Relaxed structures from a DFT study of S on Si's site next to S on Si's site in Si (Fd-3m)

They can include metastable forms, forms that only their symmetry keeps from distorting, and reference structures, such as a clean host or a free molecule. Many lattices were held, and may come from another functional. Learned potentials proposed many of the starting structures, and made any amorphous part.

A supercell with the defect (2 S and 214 Si atoms, charge +2), relaxed in r2SCAN:
216
Lattice="16.3327 0 0 0 0 16.3327 0 -16.3327 0" pbc="T T T"
Si 6.112 -15.656 0.676
Si 0.679 -15.649 0.686
Si 11.557 -15.649 0.698
Si 3.4 -12.936 0.678
Si 8.841 -12.929 0.686
Si 14.286 -12.919 0.698
Si 0.682 -10.204 0.684
Si 6.125 -10.211 0.678
Si 11.567 -10.203 0.686
Si 3.407 -7.493 0.666
Si 8.849 -7.487 0.678
Si 14.293 -7.473 0.677
Si 0.681 -4.765 0.675
Si 6.132 -4.769 0.667
Si 11.573 -4.762 0.68
Si 3.404 -2.043 0.675
Si 8.843 -2.044 0.684
Si 14.287 -2.041 0.687
Si 4.759 -14.293 2.041
Si 15.651 -14.289 2.047
Si 2.04 -11.582 2.044
Si 7.484 -11.568 2.043
Si 4.765 -8.852 2.035
Si 15.65 -8.85 2.038
Si 10.208 -8.844 2.044
Si 2.046 -6.136 2.023
Si 7.492 -6.125 2.035
Si 12.932 -6.119 2.043
Si 4.776 -3.406 2.023
Si 10.221 -3.398 2.046
Si 15.654 -3.406 2.036
Si 2.045 -0.681 2.035
Si 7.49 -0.678 2.037
Si 12.929 -0.679 2.047
Si 10.201 -14.286 2.055
Si 12.925 -11.561 2.055
Si 3.402 -15.661 3.403
Si 8.852 -15.656 3.415
Si 14.289 -15.65 3.403
Si 0.68 -12.948 3.42
Si 6.126 -12.938 3.401
Si 11.567 -12.928 3.414
Si 3.408 -10.222 3.395
Si 8.849 -10.211 3.403
Si 14.294 -10.212 3.416
Si 0.692 -7.503 3.386
Si 6.134 -7.495 3.393
Si 11.576 -7.487 3.402
Si 3.424 -4.784 3.372
Si 8.861 -4.769 3.395
Si 14.299 -4.763 3.404
Si 6.142 -2.053 3.385
Si 0.688 -2.049 3.389
Si 11.587 -2.041 3.421
Si 15.654 -6.152 4.735
Si 2.064 -3.423 4.719
Si 4.793 -0.681 4.734
Si 15.659 -0.686 4.746
Si 2.046 -14.316 4.787
Si 7.486 -14.293 4.768
Si 12.934 -14.294 4.771
Si 4.767 -11.58 4.76
Si 10.207 -11.567 4.77
Si 15.654 -11.586 4.781
Si 2.047 -8.864 4.751
Si 7.492 -8.852 4.762
Si 12.933 -8.845 4.769
Si 4.776 -6.136 4.751
Si 10.22 -6.126 4.761
Si 7.504 -3.406 4.751
Si 12.957 -3.405 4.789
Si 10.227 -0.681 4.781
Si 6.125 -15.661 6.125
Si 3.4 -12.937 6.127
Si 8.849 -12.936 6.127
Si 0.682 -10.213 6.123
Si 6.132 -10.222 6.119
Si 11.574 -10.21 6.127
Si 3.424 -7.517 6.103
Si 8.861 -7.493 6.12
Si 14.299 -7.485 6.126
Si 0.736 -4.827 6.061
Si 6.155 -4.784 6.104
Si 11.577 -4.761 6.128
Si 3.467 -2.095 6.06
Si 8.852 -2.043 6.123
Si 0.666 -15.699 6.151
Si 11.595 -15.65 6.152
Si 14.288 -12.955 6.151
Si 14.34 -2.027 6.153
Si 15.724 -3.483 7.408
Si 2.12 -0.75 7.407
Si 4.74 -14.316 7.481
Si 10.21 -14.292 7.494
Si 15.668 -14.317 7.532
Si 2.045 -11.568 7.482
Si 7.483 -11.582 7.488
Si 12.931 -11.57 7.494
Si 4.776 -8.864 7.48
Si 15.654 -8.852 7.482
Si 10.222 -8.842 7.488
Si 2.064 -6.169 7.463
Si 7.504 -6.136 7.481
Si 12.956 -6.1 7.482
Si 4.808 -3.423 7.463
Si 10.209 -3.405 7.483
Si 7.492 -0.681 7.482
Si 12.959 -0.695 7.534
S 0.905 -2.267 8.622
Si 8.841 -15.649 8.848
Si 6.107 -12.948 8.848
Si 11.541 -12.902 8.848
Si 3.404 -10.213 8.845
Si 8.843 -10.204 8.845
Si 14.288 -10.203 8.848
Si 0.688 -7.499 8.839
Si 6.142 -7.503 8.835
Si 11.586 -7.469 8.849
Si 3.466 -4.827 8.791
Si 8.852 -4.765 8.846
Si 6.138 -2.049 8.839
Si 3.376 -15.699 8.861
Si 14.213 -15.572 8.918
Si 0.675 -12.911 8.852
Si 14.337 -4.737 8.863
Si 11.551 -2.036 8.853
Si 2.119 -3.483 10.136
Si 1.995 -14.317 10.192
Si 7.48 -14.289 10.209
Si 4.746 -11.586 10.206
Si 10.191 -11.552 10.219
Si 15.645 -11.556 10.215
Si 2.045 -8.852 10.206
Si 7.49 -8.85 10.209
Si 12.928 -8.842 10.209
Si 4.792 -6.152 10.206
Si 10.225 -6.107 10.207
Si 15.657 -6.143 10.203
Si 7.491 -3.406 10.206
Si 12.957 -3.356 10.193
Si 4.781 -0.686 10.201
Si 10.195 -0.673 10.216
Si 12.866 -14.227 10.263
S 15.427 -0.455 10.432
Si 0.664 -4.737 11.522
Si 3.374 -2.027 11.52
Si 0.609 -15.572 11.646
Si 6.124 -15.65 11.571
Si 11.524 -15.632 11.591
Si 3.376 -12.955 11.572
Si 8.829 -12.919 11.573
Si 14.269 -12.885 11.591
Si 0.679 -10.203 11.572
Si 6.111 -10.212 11.566
Si 11.556 -10.191 11.574
Si 3.401 -7.485 11.56
Si 8.85 -7.473 11.567
Si 14.287 -7.487 11.572
Si 6.123 -4.763 11.561
Si 11.592 -4.738 11.573
Si 8.841 -2.041 11.573
Si 14.212 -1.973 11.647
Si 4.756 -14.294 12.926
Si 2.033 -11.57 12.928
Si 7.472 -11.562 12.934
Si 4.758 -8.845 12.927
Si 10.2 -8.833 12.935
Si 15.651 -8.842 12.931
Si 2.045 -6.1 12.903
Si 7.484 -6.119 12.927
Si 12.933 -6.117 12.927
Si 4.738 -3.405 12.903
Si 10.208 -3.394 12.93
Si 15.667 -3.356 12.903
Si 1.993 -0.695 12.901
Si 7.48 -0.679 12.931
Si 10.177 -14.27 12.95
Si 15.596 -14.228 12.993
Si 12.909 -11.538 12.951
Si 12.866 -0.627 12.994
Si 3.375 -15.65 14.265
Si 8.829 -15.649 14.303
Si 14.269 -15.632 14.336
Si 0.679 -12.902 14.319
Si 6.113 -12.929 14.293
Si 11.557 -12.919 14.303
Si 3.4 -10.21 14.285
Si 8.841 -10.203 14.292
Si 14.286 -10.191 14.303
Si 0.679 -7.469 14.274
Si 6.125 -7.487 14.284
Si 11.566 -7.475 14.294
Si 3.399 -4.761 14.283
Si 8.847 -4.762 14.287
Si 14.287 -4.738 14.267
Si 0.674 -2.036 14.308
Si 6.106 -2.041 14.273
Si 11.54 -2.041 14.32
Si 2.039 -8.842 15.638
Si 4.766 -6.126 15.64
Si 15.653 -6.107 15.634
Si 7.481 -3.398 15.639
Si 4.746 -0.681 15.633
Si 2.033 -14.292 15.65
Si 7.472 -14.286 15.659
Si 12.909 -14.27 15.682
Si 4.757 -11.567 15.652
Si 10.199 -11.56 15.661
Si 15.64 -11.552 15.669
Si 7.483 -8.844 15.652
Si 12.925 -8.833 15.66
Si 10.206 -6.117 15.654
Si 2.044 -3.405 15.651
Si 12.93 -3.394 15.652
Si 10.191 -0.669 15.669
Si 15.644 -0.673 15.665
